Relaxed structures: amorphous SiO2/HfO2 with an oxide layer of 75% Y and 25% Sn

Each slab has the added oxide between SiO2 below and HfO2 above. Learned potentials melted, quenched and relaxed it. DFT then relaxed only its middle, for up to 12 steps.

A slab (Hf24O109Si24Sn2Y6), relaxed in r2SCAN:
165
Lattice="10.5 0 0 0 10.5 0 0 0 30" pbc="T T F"
O 4.485 0.013 5.107
O 4.401 7.62 5.17
O 4.502 2.638 5.653
O 2.312 8.982 5.747
Si 3.951 9.093 5.706
O 3.802 5.15 5.849
Si 5.057 1.201 6.104
O 6.688 1.162 6.269
O 2.048 3.235 6.481
Si 3.596 3.694 6.497
Si 4.222 6.594 6.45
O 0.42 6.954 6.884
Si 1.615 8.083 6.956
O 10.227 4.294 7.107
O 8.996 0.065 7.156
O 5.656 6.439 7.193
O 4.698 9.013 7.17
O 8.428 6.353 7.382
O 2.917 7.122 7.365
Si 7.608 0.792 7.585
O 4.47 0.941 7.621
Si 0.862 3.185 7.581
Si 9.959 5.845 7.623
O 0.477 1.61 7.764
O 0.916 9.347 7.757
Si 10.395 0.1 8.018
O 4.059 3.789 8.045
Si 6.963 6.134 8.085
Si 5.059 10.08 8.317
O 6.933 4.547 8.375
O 8.03 2.126 8.456
O 6.671 10.283 8.484
O 1.39 3.783 9.008
O 10.087 5.665 9.241
Si 7.126 3.232 9.266
O 5.745 2.436 9.445
Si 4.251 3.039 9.469
O 6.949 7.029 9.501
O 9.895 10.381 9.532
O 4.309 9.775 9.672
O 3.393 1.79 10.08
Si 0.616 4.705 10.108
O 1.844 10.332 10.262
Si 3.334 0.256 10.514
O 1.723 5.815 10.576
O 4.142 4.12 10.666
Si 0.366 9.858 10.704
O 7.465 3.773 10.788
O 0.469 8.247 10.807
Si 7.058 7.535 11.09
O 10.487 3.759 11.227
Si 1.383 7.093 11.48
O 5.456 7.879 11.508
O 7.976 8.674 11.709
O 7.585 6.176 11.924
O 2.819 7.752 11.9
O 10.471 0.122 12.036
O 3.833 10.252 12.016
Si 7.099 4.673 12.103
Si 4.436 3.809 12.229
Si 4.176 8.593 12.195
O 5.427 2.487 12.357
O 5.524 4.996 12.633
O 0.458 6.463 12.646
Y 10.064 2.243 12.723
O 8.022 1.238 12.788
O 3.137 3.833 13.139
Si 6.776 2.126 13.268
O 7.584 3.671 13.357
Y 9.04 9.636 13.518
O 4.388 8.614 13.787
Si 0.103 6.602 14.207
O 0.223 3.594 14.429
O 10.456 0.775 14.465
O 6.027 1.383 14.487
Y 3.962 0.259 14.568
Y 4.935 6.603 14.56
O 0.01 8.18 14.559
O 9.165 5.98 14.711
O 2.33 1.906 15
Hf 2.222 3.98 14.979
O 1.369 5.966 15.033
O 7.979 9.536 15.42
O 4.102 4.822 15.475
Si 1.127 0.874 15.565
O 2.083 10.025 15.618
Hf 9.133 3.979 15.654
O 8.258 2.29 15.899
O 6.216 7.402 16.058
O 5.177 10.06 16.132
Sn 7.029 0.623 16.203
O 3.676 7.3 16.182
Hf 8.156 7.006 16.444
Y 1.491 8.002 16.416
O 7.685 5.104 16.638
O 0.507 1.313 17.006
O 2.32 3.917 17.07
O 6.033 2.01 17.233
O 10.022 7.136 17.21
Hf 4.923 8.497 17.344
Hf 3.847 5.308 17.442
O 9.913 3.997 17.475
O 2.004 6.303 17.848
O 7.986 0.373 18.046
O 3.164 1.165 18.108
O 0.406 9.427 18.104
O 5.171 4.097 18.34
O 3.034 8.62 18.338
Y 7.584 3.411 18.369
O 7.793 7.55 18.422
Hf 1 4.58 18.512
Hf 9.879 0.707 18.553
O 4.868 6.778 18.641
Sn 4.713 2.166 18.686
O 5.58 9.742 18.768
Hf 9.816 7.893 19.073
Hf 2.28 10.294 19.163
O 9.217 2.286 19.72
O 7.622 5.028 19.705
O 3.021 5.091 19.677
O 0.294 6.086 19.762
Hf 6.481 6.558 19.834
Hf 2.56 7.101 19.753
Hf 6.99 10.276 19.938
O 6.352 1.842 19.958
O 9.074 9.771 20.027
O 0.801 0.737 20.22
O 1.195 3.493 20.178
O 1.087 8.437 20.316
O 4.01 2.604 20.575
O 3.44 10.416 20.717
O 6.74 8.406 20.784
O 9.135 7.464 21.04
Hf 10.468 2.379 21.321
O 3.601 7.526 21.35
Hf 2.842 4.039 21.494
O 6.209 6.125 21.84
Hf 5.545 2.337 21.908
Hf 10.312 5.94 21.867
Hf 10.201 9.318 21.858
O 6.369 0.297 21.995
O 1.824 5.667 22.14
Hf 2.728 0.576 22.375
O 9.918 4.001 22.422
O 9.876 0.833 22.518
O 1.975 2.504 22.548
Hf 7.59 7.619 22.457
O 4.609 4.128 22.649
O 7.397 2.708 22.713
O 1.442 9.631 22.679
O 0.356 7.542 22.927
Hf 2.447 7.7 22.93
O 8.532 9.299 23.074
O 4.444 1.319 23.199
O 8.653 6.041 23.163
Hf 8.166 0.957 23.633
O 3.564 9.433 23.631
Hf 5.484 9.884 23.613
Hf 5.251 5.841 23.672
Hf 8.29 4.084 23.848
O 6.049 7.912 23.783
O 3.497 6.573 24.175
O 6.636 4.843 24.647
O 6.723 0.265 24.803
O 8.888 2.428 24.752

A slab (Hf24O109Si24Sn2Y6), relaxed in r2SCAN:
165
Lattice="10.5 0 0 0 10.5 0 0 0 29" pbc="T T F"
O 0.985 2.749 5.067
O 1.237 5.369 5.194
O 4.037 5.784 5.265
O 2.121 0.061 5.441
O 10.129 0.573 5.442
O 2.299 7.861 5.419
O 9.185 4.072 5.65
Si 2.515 6.272 5.742
O 8.583 8.67 5.746
Si 1.067 1.28 5.776
O 7.373 2.01 5.829
Si 0.334 4.105 5.764
O 6.572 4.59 5.753
O 6.233 7.219 5.813
Si 5.492 5.781 6.079
Si 7.741 3.559 6.281
Si 1.964 9.177 6.316
O 6.373 9.893 6.286
Si 7.108 8.425 6.445
Si 9.562 9.841 6.354
Si 7.122 0.737 6.844
O 0.416 9.106 6.866
O 1.441 1.63 7.345
O 8.574 0.166 7.371
O 0.587 4.054 7.365
O 2.531 6.176 7.359
O 5.068 5.57 7.639
O 2.905 9.26 7.642
O 7.752 3.458 7.936
O 3.155 3.699 7.91
O 7.347 8.009 8.005
O 6.284 1.317 8.101
Si 1.657 3.068 8.081
Si 3.575 5.255 8.194
Si 6.93 2.49 9.027
Si 2.982 9.891 9.16
O 3.491 0.95 9.379
Si 7.908 8.136 9.518
O 1.227 2.923 9.61
O 9.427 8.751 9.74
O 3.534 5.515 9.764
O 4.182 9.034 9.845
O 8.196 1.989 9.91
O 5.58 2.77 9.934
O 9.744 4.731 9.866
O 1.49 9.837 9.918
O 7.87 6.602 10
O 6.874 9.028 10.356
Si 4.481 1.66 10.531
Si 0.448 3.932 10.591
Si 0.034 9.523 10.655
Si 8.607 5.443 10.796
Si 5.386 9.338 10.918
O 9.985 0.535 11.078
Si 2.76 5.911 11.127
O 2.359 7.461 11.125
O 5.363 0.442 11.164
Si 9.036 1.831 11.267
O 1.511 4.882 11.295
O 7.544 4.357 11.363
O 3.518 2.269 11.686
O 10.245 2.919 11.663
O 9.443 6.057 12.03
O 5.128 8.403 12.21
O 0.292 9.009 12.151
O 8.026 2.028 12.502
O 3.665 5.746 12.473
Y 1.743 0.901 12.608
Si 7.418 3.534 12.808
Sn 3.27 8.088 12.805
O 5.953 3.421 13.364
O 3.067 9.994 13.363
Y 3.928 3.82 13.478
Si 9.444 5.606 13.584
O 8.405 4.387 13.794
O 2.034 2.582 13.95
O 1.797 7.503 13.944
O 0.409 5.06 14.043
Hf -0.001 8.601 14.175
O 9.155 6.962 14.373
O 0.718 10.486 14.612
Sn 0.453 3.264 14.908
O 8.825 9.466 14.993
O 9.42 2.139 15.098
O 4.082 5.113 15.477
O 6.694 6.153 15.713
Y 1.968 6.274 15.784
Y 2.547 10.175 15.942
O 0.473 7.988 16.097
O 3.51 8.104 16.094
Hf 9.676 0.443 16.161
Y 8.171 7.688 16.252
Si 5.441 5.432 16.375
O 0.991 4.172 16.524
O 3.437 1.369 16.849
O 0.825 1.071 17.158
O 5.755 3.993 17.18
O 9.266 9.471 17.617
O 5.12 6.452 17.675
O 8.846 1.536 17.776
O 9.005 4.092 17.928
O 9.232 6.777 17.859
O 5.871 1.55 17.988
O 2.046 6.48 18.007
O 2.035 9.204 17.973
Hf 4.119 2.703 18.106
Hf 3.651 7.916 18.088
Hf 0.207 2.973 18.182
Hf 7.369 2.93 18.273
Hf 0.265 8.142 18.315
O 2.192 3.235 18.607
O 4.446 9.513 18.878
Y 1.991 0.455 19.326
O 4.148 4.39 19.446
Hf 9.035 0.195 19.462
Hf 9.04 5.598 19.464
O 7.358 9.671 19.523
Hf 5.766 0.281 19.559
O 0.301 4.448 19.631
O 7.168 4.399 19.6
Hf 2.211 5.171 19.589
Hf 5.675 5.758 19.588
O 0.206 9.604 19.724
O 3.963 1.597 19.859
O 0.178 1.727 19.855
O 7.457 1.763 19.977
O 0.252 6.934 19.97
O 3.83 6.905 19.962
O 7.346 6.869 19.974
O 2.083 0.516 21.612
O 5.593 0.52 21.61
O 9.094 0.519 21.605
O 2.081 5.768 21.614
O 5.591 5.773 21.61
O 9.088 5.772 21.616
O 2.086 3.041 21.812
O 5.589 3.044 21.802
O 9.087 3.047 21.804
O 2.096 8.293 21.809
O 5.596 8.296 21.8
O 9.099 8.294 21.808
Hf 0.335 1.926 22.095
Hf 3.839 1.929 22.097
Hf 7.34 1.929 22.091
Hf 0.345 7.177 22.102
Hf 3.845 7.18 22.096
Hf 7.345 7.179 22.096
Hf 2.087 4.512 23.197
Hf 5.59 4.514 23.191
Hf 9.088 4.512 23.197
Hf 2.096 9.762 23.197
Hf 5.598 9.762 23.192
Hf 9.098 9.765 23.193
O 0.34 0.551 23.567
O 3.842 0.553 23.565
O 7.349 0.553 23.561
O 0.333 3.36 23.624
O 3.841 3.364 23.622
O 7.337 3.363 23.62
O 0.339 5.801 23.574
O 3.838 5.804 23.563
O 7.336 5.805 23.569
O 0.35 8.609 23.629
O 3.851 8.612 23.624
O 7.345 8.612 23.622

A slab (Hf24O109Si24Sn2Y6), relaxed in r2SCAN:
165
Lattice="10.5 0 0 0 10.5 0 0 0 28" pbc="T T F"
O 5.09 1.649 5.098
O 2.459 2.173 5.114
O 3.092 10.142 5.081
O 7.808 2.2 5.363
O 2.63 7.328 5.388
Si 3.602 1.123 5.584
O 6.095 4.151 5.625
O 10.441 2.784 5.678
O 9.418 0.23 5.842
Si 6.279 2.517 5.815
O 2.141 4.635 5.771
O 0.182 6.115 5.834
Si 3.26 8.761 5.931
Si 1.507 3.139 6.011
Si 9.194 1.832 6.14
Si 1.749 6.162 6.164
O 4.846 8.746 6.155
O 8.343 5.433 6.271
O 9.32 8.074 6.398
Si 6.777 5.261 6.615
O 6.265 6.781 6.57
O 7.219 9.412 6.693
Si 9.443 6.507 6.77
Si 8.832 9.543 6.794
Si 6.088 8.315 7.061
O 3.617 1.126 7.214
O 6.202 2.205 7.414
O 2.619 8.9 7.409
O 1.699 2.822 7.605
O 8.988 1.961 7.764
O 1.749 6.509 7.771
O 6.53 4.688 8.115
Si 3.077 2.262 8.241
O 4.138 3.494 8.342
O 9.324 9.931 8.293
O 9.465 6.393 8.401
Si 5.746 3.326 8.492
Si 2.61 7.685 8.483
O 5.972 8.357 8.693
O 3.969 6.852 8.797
Si 9.259 0.917 8.961
O 2.83 1.382 9.546
O 0.134 1.259 9.716
Si 5.24 7.304 9.713
O 7.991 1.091 9.947
O 2.028 8.229 9.912
Si 9.335 6.163 9.986
O 6.153 3.306 10.069
O 6.021 6.033 10.301
O 8.34 4.887 10.419
Si 1.55 1.336 10.535
O 0.226 5.744 10.614
O 8.687 7.546 10.618
Si 6.744 4.659 10.798
O 4.785 8.084 11.099
O 1.611 2.695 11.324
O 1.684 10.435 11.345
Si 1.661 8.846 11.365
Si 8.015 0.818 11.546
O 9.1 10.084 11.629
Y 0.04 4.004 11.764
Si 9.221 8.496 11.805
O 0.301 8.234 11.991
O 3.501 5.875 12.212
O 6.68 0.343 12.253
O 8.634 2.176 12.256
O 6.533 4.423 12.388
Si 3.986 7.377 12.354
O 2.682 8.398 12.606
O 8.359 8.126 13.162
O 9.229 4.779 13.36
O 0.962 1.68 13.601
Sn 7.792 3.424 13.601
O 1.537 4.37 13.606
Y 6.191 9.251 13.58
O 4.846 7.434 13.724
Si 1.886 2.853 14.125
Y 3.673 5.204 14.195
O 3.527 2.86 14.295
O 4.892 0 14.593
O 10.262 9.07 14.709
Si 8.81 8.297 14.779
O 6.352 2.961 14.912
Sn 1.637 8.457 15.006
O 9.053 2.916 15.188
O 2.134 6.592 15.24
O 7.734 9.438 15.245
Y 10.262 4.903 15.274
Y 10.474 1.062 15.395
Hf 4.88 1.658 15.399
O 8.767 6.812 15.394
O 2.106 10.249 15.485
O 1.352 2.994 15.689
O 6.191 1.189 17.05
O 3.604 1.471 17.036
O 3.586 4.808 16.958
O 8.914 1.012 17.08
Y 7.702 3.045 17.084
O 8.985 4.91 17.117
O 1.112 8.287 17.116
O 6.398 4.995 17.163
O 3.576 8.33 17.245
O 1.071 4.941 17.314
O 6.378 8.237 17.275
O 8.91 8.369 17.334
O 1.061 1.228 17.417
Hf 7.759 6.579 17.518
Hf 7.661 9.948 17.529
Hf 2.322 3.163 17.552
Hf 2.475 6.556 17.561
Hf 2.463 10.099 17.584
Hf 5.136 4.81 18.7
Hf 10.138 1.257 18.841
Hf 5.072 1.409 18.788
O 9.169 3.016 18.839
Hf 10.206 4.781 18.814
Hf 5.044 8.304 18.751
Hf 10.305 8.31 18.798
O 3.894 3.121 18.909
O 3.953 6.5 18.938
O 3.954 10.17 18.936
O 9.158 6.549 19.037
O 9.106 10.035 19.119
O 6.411 3.041 19.152
O 1.189 3.132 19.22
O 6.472 6.559 19.231
O 1.236 6.654 19.209
O 1.209 9.949 19.214
O 6.443 10.094 19.191
O 0.063 1.325 20.882
O 5.312 1.32 20.894
O 0.058 4.82 20.882
O 5.308 4.814 20.896
O 0.06 8.322 20.884
O 5.309 8.31 20.895
O 2.592 1.319 21.078
O 7.84 1.317 21.087
O 2.588 4.824 21.08
O 7.835 4.815 21.095
O 2.59 8.322 21.08
O 7.838 8.317 21.09
Hf 1.474 3.071 21.361
Hf 6.723 3.065 21.382
Hf 1.473 6.572 21.363
Hf 6.723 6.566 21.382
Hf 1.475 10.072 21.364
Hf 6.727 10.067 21.378
Hf 4.058 1.318 22.474
Hf 9.316 1.318 22.473
Hf 4.057 4.819 22.476
Hf 9.315 4.816 22.474
Hf 4.057 8.318 22.476
Hf 9.313 8.318 22.474
O 0.111 3.071 22.839
O 0.109 6.569 22.84
O 0.109 10.073 22.838
O 5.353 10.067 22.845
O 2.911 3.07 22.89
O 5.353 3.065 22.854
O 8.168 3.065 22.907
O 2.911 6.572 22.895
O 5.354 6.563 22.855
O 8.169 6.569 22.904
O 2.91 10.07 22.898
O 8.167 10.069 22.904

A slab (Hf24O109Si24Sn2Y6), relaxed in r2SCAN:
165
Lattice="10.5 0 0 0 10.5 0 0 0 29" pbc="T T F"
O 4.387 8.602 5.231
O 2.157 7.042 5.371
O 7.006 9.18 5.396
O 1.742 9.541 5.449
O 4.971 0.527 5.641
O 9.665 8.575 5.659
Si 2.89 8.423 5.807
Si 5.517 9.542 5.948
O 5.868 2.868 6.086
O 2.182 4.626 6.111
O 10.315 5.756 6.051
O 10.125 0.453 6.179
O 7.888 6.806 6.155
Si 8.16 8.385 6.23
O 8.047 4.34 6.255
Si 1.388 6 6.348
Si 0.329 9.527 6.269
O 3.144 2.26 6.394
Si 4.702 1.822 6.553
O 0.4 2.81 6.569
Si 8.85 5.644 6.72
Si 1.938 3.24 6.874
Si 7.188 3.207 6.977
O 8.286 2.009 7.133
Si 9.874 1.693 7.151
O 3.113 8.473 7.424
O 5.635 9.435 7.561
O 8.072 8.752 7.824
O 0.643 9.047 7.807
O 1.496 6.551 7.88
O 4.987 1.571 8.145
O 8.966 5.626 8.343
Si 1.843 8.073 8.348
O 6.578 3.609 8.447
O 1.97 3.516 8.459
O 10.328 1.296 8.635
Si 6.776 9.222 8.688
Si 5.418 2.781 9.18
O 4.309 3.929 9.286
O 6.13 7.991 9.513
Si 2.86 3.449 9.766
O 9.88 3.676 9.806
Si 9.413 5.233 9.831
O 7.139 10.31 9.769
O 2.145 8.242 9.905
Si 9.915 2.083 10.036
O 2.925 1.974 10.36
O 0.259 6.003 10.355
O 8.415 1.761 10.533
O 5.694 2.327 10.711
O 2.413 4.524 10.889
O 8.266 5.637 10.886
Si 5.605 7.502 10.942
O 5.067 6.013 10.97
Si 7.861 0.343 11.09
O 0.341 1.617 11.309
Si 2.678 8.17 11.424
Si 1.249 5.448 11.496
O 4.282 8.382 11.473
O 9.069 10.085 11.839
Y 2.369 0.95 12.05
O 6.866 7.643 11.977
O 2.057 6.777 12.123
Si 5.709 1.78 12.231
O 6.768 0.582 12.265
Si 7.994 6.474 12.282
O 1.944 9.269 12.352
O 0.528 4.655 12.692
Y 4.956 4.96 12.753
O 4.328 1.262 12.879
O 9.341 7.102 12.886
Sn 9.89 0.928 13.102
O 6.001 3.032 13.255
O 7.275 5.422 13.3
O 3.106 3.826 13.531
O 8.792 2.33 13.76
Y 0.488 7.882 13.823
O 1.161 1.812 13.87
Hf 1.332 3.894 14.344
O 0.013 9.956 14.331
Y 7.774 3.819 14.717
Y 4.366 2.536 14.847
O 4.926 5.4 14.868
O 1.377 5.945 14.977
O 5.046 8.745 15.201
O 3.548 0.59 15.483
Y 1.222 0.436 15.823
O 9.829 4.287 15.9
O 9.69 7.674 15.871
Hf 5.263 6.931 15.972
O 2.538 8.772 16.012
Si 3.939 9.618 15.957
O 6.19 2.867 16.12
O 2.506 3.092 16.064
O 7.183 6.974 16.274
O 10.163 1.68 16.517
Sn 0.19 5.995 16.539
Si 8.447 7.716 16.974
O 4.162 7.03 17.641
O 8.158 9.167 17.631
O 4.309 9.727 17.611
Hf 9.996 2.98 17.851
O 1.053 4.532 17.86
O 4.606 4.46 17.878
O 1.198 9.9 17.865
Hf 2.847 3.316 17.994
O 8.044 3.806 18.037
O 1.094 7.073 17.995
Hf 6.129 3.004 18.082
O 8.966 6.577 18.082
Hf 2.611 8.396 18.2
O 4.225 1.966 18.585
O 1.362 2.155 18.718
O 6.603 1.168 18.756
O 9.453 1.389 19.119
O 6.448 6.645 19.292
Hf 8.091 10.305 19.266
Hf 4.784 0.178 19.355
Hf 7.975 5.363 19.419
Hf 4.659 5.882 19.375
Hf 0.78 0.388 19.474
Hf 1.275 5.701 19.568
O 2.878 7.008 19.799
O 2.862 9.797 19.848
O 6.273 4.172 19.912
O 2.809 4.407 19.854
O 9.927 4.587 19.924
O 6.311 9.499 19.963
O 9.849 9.479 19.973
O 1.098 0.276 21.566
O 4.597 0.271 21.567
O 8.091 0.275 21.569
O 1.089 5.525 21.57
O 4.59 5.526 21.572
O 8.092 5.522 21.571
O 1.09 3 21.764
O 4.593 2.998 21.757
O 8.088 2.997 21.762
O 1.087 8.249 21.765
O 4.591 8.246 21.767
O 8.095 8.245 21.759
Hf 2.841 4.115 22.05
Hf 2.84 9.362 22.05
Hf 9.84 9.365 22.05
Hf 6.34 4.117 22.052
Hf 9.839 4.115 22.052
Hf 6.344 9.363 22.051
Hf 4.593 1.527 23.148
Hf 1.092 1.527 23.15
Hf 8.09 1.529 23.153
Hf 1.086 6.777 23.155
Hf 4.588 6.777 23.157
Hf 8.091 6.779 23.154
O 2.845 0.231 23.521
O 6.344 0.234 23.523
O 9.845 0.238 23.518
O 2.838 5.481 23.526
O 6.337 5.485 23.527
O 9.838 5.485 23.526
O 2.845 2.673 23.573
O 6.338 2.678 23.58
O 9.839 2.678 23.579
O 2.834 7.923 23.579
O 6.343 7.926 23.578
O 9.837 7.929 23.585

A slab (Hf24O109Si24Sn2Y6), relaxed in r2SCAN:
165
Lattice="10.5 0 0 0 10.5 0 0 0 29" pbc="T T F"
O 1.002 2.716 5.127
O 2.278 7.878 5.149
O 2.104 0.169 5.19
O 9.487 4.816 5.244
O 1.642 5.239 5.255
O 3.65 2.209 5.392
O 10.461 9.365 5.451
Si 2.14 1.703 5.742
Si 0.465 4.179 5.669
Si 1.547 9.244 5.731
O 4.192 6.049 5.834
O 9.032 7.354 5.835
O 7.857 9.764 5.798
O 6.905 5.936 5.892
Si 2.596 6.413 5.854
O 5.622 3.816 5.991
Si 8.516 5.862 6.105
O 6.033 1.217 6.164
Si 4.952 2.414 6.34
Si 9.152 8.893 6.263
Si 5.515 5.344 6.507
Si 6.982 0.121 6.866
O 0.287 3.91 7.259
O 1.738 9.137 7.334
O 2.01 1.713 7.378
O 2.138 6.531 7.409
O 8.753 5.523 7.669
O 6.092 9.52 7.696
O 8.085 0.843 7.849
O 4.447 2.524 7.89
O 9.304 9.105 7.898
O 5.449 5.414 8.143
Si 2.284 7.912 8.231
O 3.814 0.083 8.258
Si 3.244 1.565 8.42
Si 9.769 4.477 8.359
O 3.886 8.082 8.48
Si 4.805 9.402 8.667
Si 8.8 10.277 8.923
O 8.942 3.479 9.33
O 0.203 5.387 9.344
O 1.478 8.049 9.59
Si 5.712 5.66 9.707
O 6.4 7.138 9.72
O 9.806 0.625 9.862
O 2.864 1.92 9.895
O 7.911 9.426 10.004
O 5.322 9.41 10.217
O 6.824 4.673 10.351
Si 6.679 8.529 10.524
O 4.344 5.5 10.617
Si 8.23 3.978 10.716
Si 0.266 5.651 10.927
Si 1.297 8.309 11.174
Si 10.386 0.648 11.401
O 1.715 5.142 11.393
O 9.279 5.07 11.415
Si 2.573 1.938 11.47
O 0.091 7.197 11.461
O 0.949 1.879 11.568
O 0.587 9.701 11.563
O 8.002 2.828 11.777
Si 3.286 4.901 11.818
O 2.666 8.105 11.935
O 3.307 3.277 12.007
O 6.751 8.065 12.06
O 3.139 0.606 12.173
O 9.331 0.857 12.609
Y 4.573 7.61 12.726
Y 8.457 6.745 13.046
O 3.747 5.678 13.121
Si 8.602 2.237 13.201
Si 3.241 10.413 13.658
O 4.559 9.496 13.764
O 9.667 3.219 13.902
O 7.249 5.4 13.895
O 10.367 6.075 13.908
O 7.371 1.901 14.172
O 1.883 9.78 14.288
O 3.526 1.189 14.667
O 8.597 8.164 14.818
Y 0.34 8.229 15.136
Y 5.688 1.108 15.189
Sn 10.335 4.614 15.251
Y 6.922 4.551 15.79
Y 1.688 1.092 15.881
O 5.456 2.986 16.234
O 0.81 3.083 16.163
O 0.419 6.388 16.328
O 6.147 6.619 16.337
Sn 7.327 8.235 16.339
O 6.131 9.824 16.335
O 0.163 10.06 16.278
O 9.006 4.326 16.782
O 8.987 8.287 17.713
O 3.85 1.129 17.818
O 1.193 1.234 18.041
O 9.171 1.248 18.04
O 3.88 4.793 18.014
O 3.965 8.244 18.024
Hf 10.413 2.953 18.142
O 6.416 4.688 18.087
O 1.123 8.297 18.139
O 6.37 1.266 18.186
Hf 5.069 2.972 18.231
O 0.903 4.773 18.329
Hf 5.072 6.479 18.329
Hf 0.015 6.604 18.274
O 6.454 8.243 18.255
Hf 10.339 10.044 18.279
Hf 5.146 9.999 18.372
O 8.877 3.203 19.516
O 8.845 6.375 19.461
Hf 2.522 1.228 19.599
Hf 7.782 1.291 19.562
Hf 2.497 4.735 19.591
Hf 2.558 8.265 19.602
O 3.612 2.955 19.726
Hf 7.621 4.73 19.664
Hf 7.815 8.231 19.667
O 3.617 6.496 19.831
O 8.881 9.937 19.768
O 3.674 10.017 19.842
O 1.082 2.895 20.004
O 1.113 10.044 20.021
O 6.35 3.009 20.057
O 6.316 6.472 20.056
O 1.119 6.58 20.063
O 6.375 9.989 20.057
O 7.5 1.247 21.707
O 2.253 1.251 21.719
O 2.256 4.749 21.726
O 7.503 4.754 21.71
O 2.253 8.244 21.719
O 7.501 8.246 21.714
O 4.973 1.24 21.907
O 10.228 1.25 21.909
O 4.978 4.743 21.916
O 10.23 4.746 21.913
O 4.977 8.24 21.913
O 10.228 8.247 21.907
Hf 0.846 2.998 22.208
Hf 6.089 2.991 22.191
Hf 0.847 6.497 22.204
Hf 6.095 6.493 22.201
Hf 0.844 9.997 22.199
Hf 6.091 9.992 22.196
Hf 3.509 1.239 23.304
Hf 8.756 1.246 23.293
Hf 3.512 4.74 23.309
Hf 8.756 4.746 23.296
Hf 3.509 8.238 23.305
Hf 8.759 8.247 23.296
O 2.217 2.991 23.683
O 4.66 2.986 23.726
O 7.464 2.999 23.659
O 9.904 2.995 23.728
O 2.217 6.498 23.681
O 4.66 6.488 23.732
O 7.466 6.498 23.675
O 9.906 6.498 23.722
O 2.217 9.996 23.67
O 4.66 9.989 23.729
O 7.465 10.002 23.665
O 9.906 9.997 23.722

A slab (Hf24O109Si24Sn2Y6), relaxed in r2SCAN:
165
Lattice="10.5 0 0 0 10.5 0 0 0 29" pbc="T T F"
O 3.56 4.599 5.118
O 1.228 3.155 5.321
O 5.62 2.829 5.444
O 6.222 5.467 5.372
O 1.014 5.761 5.471
O 0.452 0.403 5.715
O 6.392 0.08 5.829
Si 5.069 4.354 5.764
Si 2.032 4.522 5.769
O 8.871 6.285 5.785
O 6.923 8.059 5.893
O 0.21 8.219 5.975
Si 7.275 6.494 6.127
Si 0.953 1.858 6.282
Si 10.4 6.647 6.272
Si 6.131 1.59 6.396
Si 10.399 9.663 6.648
Si 7.186 9.444 6.708
O 8.786 9.761 6.818
O 2.431 1.623 6.891
O 7.603 1.926 6.955
O 10.278 2.245 7.336
O 4.848 4.446 7.371
O 2.263 4.556 7.381
O 5.017 1.381 7.549
O 8.531 4.134 7.711
O 7.056 6.276 7.718
Si 8.781 2.547 7.843
O 0.083 6.417 7.882
Si 3.51 1.493 8.083
O 0.661 9.747 8.093
O 6.623 9.384 8.243
Si 3.548 4.322 8.34
Si 7.683 5.137 8.649
O 3.064 0.186 8.892
O 3.448 2.837 8.988
O 8.796 2.11 9.416
Si 10.265 6.142 9.423
Si 1.555 10.209 9.361
O 6.611 4.354 9.579
Si 7.434 9.515 9.634
O 8.937 10.057 9.613
O 3.619 5.266 9.652
O 8.713 5.78 9.693
O 0.623 0.872 10.048
O 0.604 4.871 9.951
O 7.442 8.018 10.226
Si 9.515 0.931 10.3
O 10.443 7.412 10.433
O 1.933 9.048 10.441
O 6.696 0.025 10.678
O 4.401 9.529 10.983
Si 6.409 4.436 11.183
Si 3.565 4.793 11.228
O 4.899 3.835 11.529
Si 0.757 4.401 11.508
O 2.277 3.862 11.598
O 6.444 5.999 11.631
Si 7.244 7.371 11.67
Si 2.943 9.46 11.66
Si 5.708 9.95 11.802
O 9.117 0.925 11.864
Si 10.296 7.243 12.03
O 7.296 3.551 12.143
O 10.146 3.526 12.163
O 3.613 5.988 12.239
O 2.356 0.279 12.335
O 0.652 5.867 12.359
O 8.682 7.122 12.431
O 6.308 8.494 12.432
O 3.163 8.519 13.025
O 5.423 0.307 13.113
O 0.353 8.254 13.137
Si 8.733 0.771 13.453
Y 5.661 2.582 13.584
Y 8.79 3.805 13.805
O 8.448 9.766 13.848
Y 2.384 6.534 13.889
O 7.595 1.815 13.98
Y 1.71 9.936 14.145
O 9.971 1.47 14.299
Y 5.101 8.652 14.405
O 6.743 4.413 14.68
O 9.588 5.686 14.894
Y 9.188 8.032 14.889
O 4.364 6.59 15.044
O 6.997 7.614 15.14
O 1.846 4.765 15.22
O 1.901 1.339 15.285
O 4.218 2.644 15.317
O 3.657 9.804 15.484
O 1.558 7.768 15.576
Sn 6.117 5.938 15.74
O 10.435 9.816 15.901
Hf 0.178 1.321 16.16
Hf 3.275 4.111 16.449
Hf 0.224 5.35 16.439
Hf 3.619 1.012 16.454
O 10.138 3.309 16.588
O 5.115 4.686 17.026
O 10.073 7.23 17.125
Hf 1.135 8.754 17.253
O 5.323 0.957 17.542
O 2.772 2.614 17.614
O 1.86 0.271 17.686
O 2.107 5.336 17.733
O 6.433 6.607 17.741
O 9.424 1.138 17.936
O 9.338 5.12 18.135
O 2.62 8.074 18.429
Hf 9.423 3.164 18.544
O 7.315 3.184 18.837
Hf 6.013 4.703 18.845
O 10.349 8.733 18.946
Hf 9.357 6.911 19.128
Hf 2.109 1.651 19.343
Hf 5.755 1.651 19.312
Hf 2.46 6.448 19.323
O 7.854 8.55 19.314
O 0.674 3.067 19.353
O 4.713 3.409 19.393
Hf 9.254 10.311 19.435
Sn 6.16 7.57 19.497
O 4.502 6.191 19.758
O 7.469 0.635 19.947
O 3.979 0.804 19.939
O 7.485 5.949 19.942
O 0.56 6.191 19.938
O 0.557 0.531 20.02
O 2.336 2.014 21.569
O 5.838 2.018 21.566
O 9.33 2.021 21.57
O 2.352 7.263 21.562
O 5.845 7.267 21.562
O 9.338 7.268 21.569
O 2.344 4.736 21.762
O 5.844 4.739 21.764
O 9.344 4.742 21.772
O 2.341 9.988 21.758
O 5.845 9.991 21.757
O 9.343 9.99 21.761
Hf 4.092 0.605 22.047
Hf 7.592 0.61 22.049
Hf 4.096 5.854 22.048
Hf 0.592 0.604 22.051
Hf 0.596 5.851 22.052
Hf 7.593 5.857 22.054
Hf 2.346 8.516 23.147
Hf 5.845 8.519 23.146
Hf 2.342 3.268 23.154
Hf 5.841 3.268 23.154
Hf 9.34 3.269 23.159
Hf 9.343 8.521 23.152
O 0.586 1.972 23.525
O 4.091 1.974 23.521
O 7.585 1.976 23.527
O 0.601 7.222 23.519
O 4.1 7.225 23.52
O 7.59 7.227 23.526
O 0.596 4.414 23.584
O 4.09 4.417 23.58
O 7.591 4.419 23.584
O 0.594 9.663 23.578
O 4.093 9.667 23.572
O 7.595 9.67 23.575
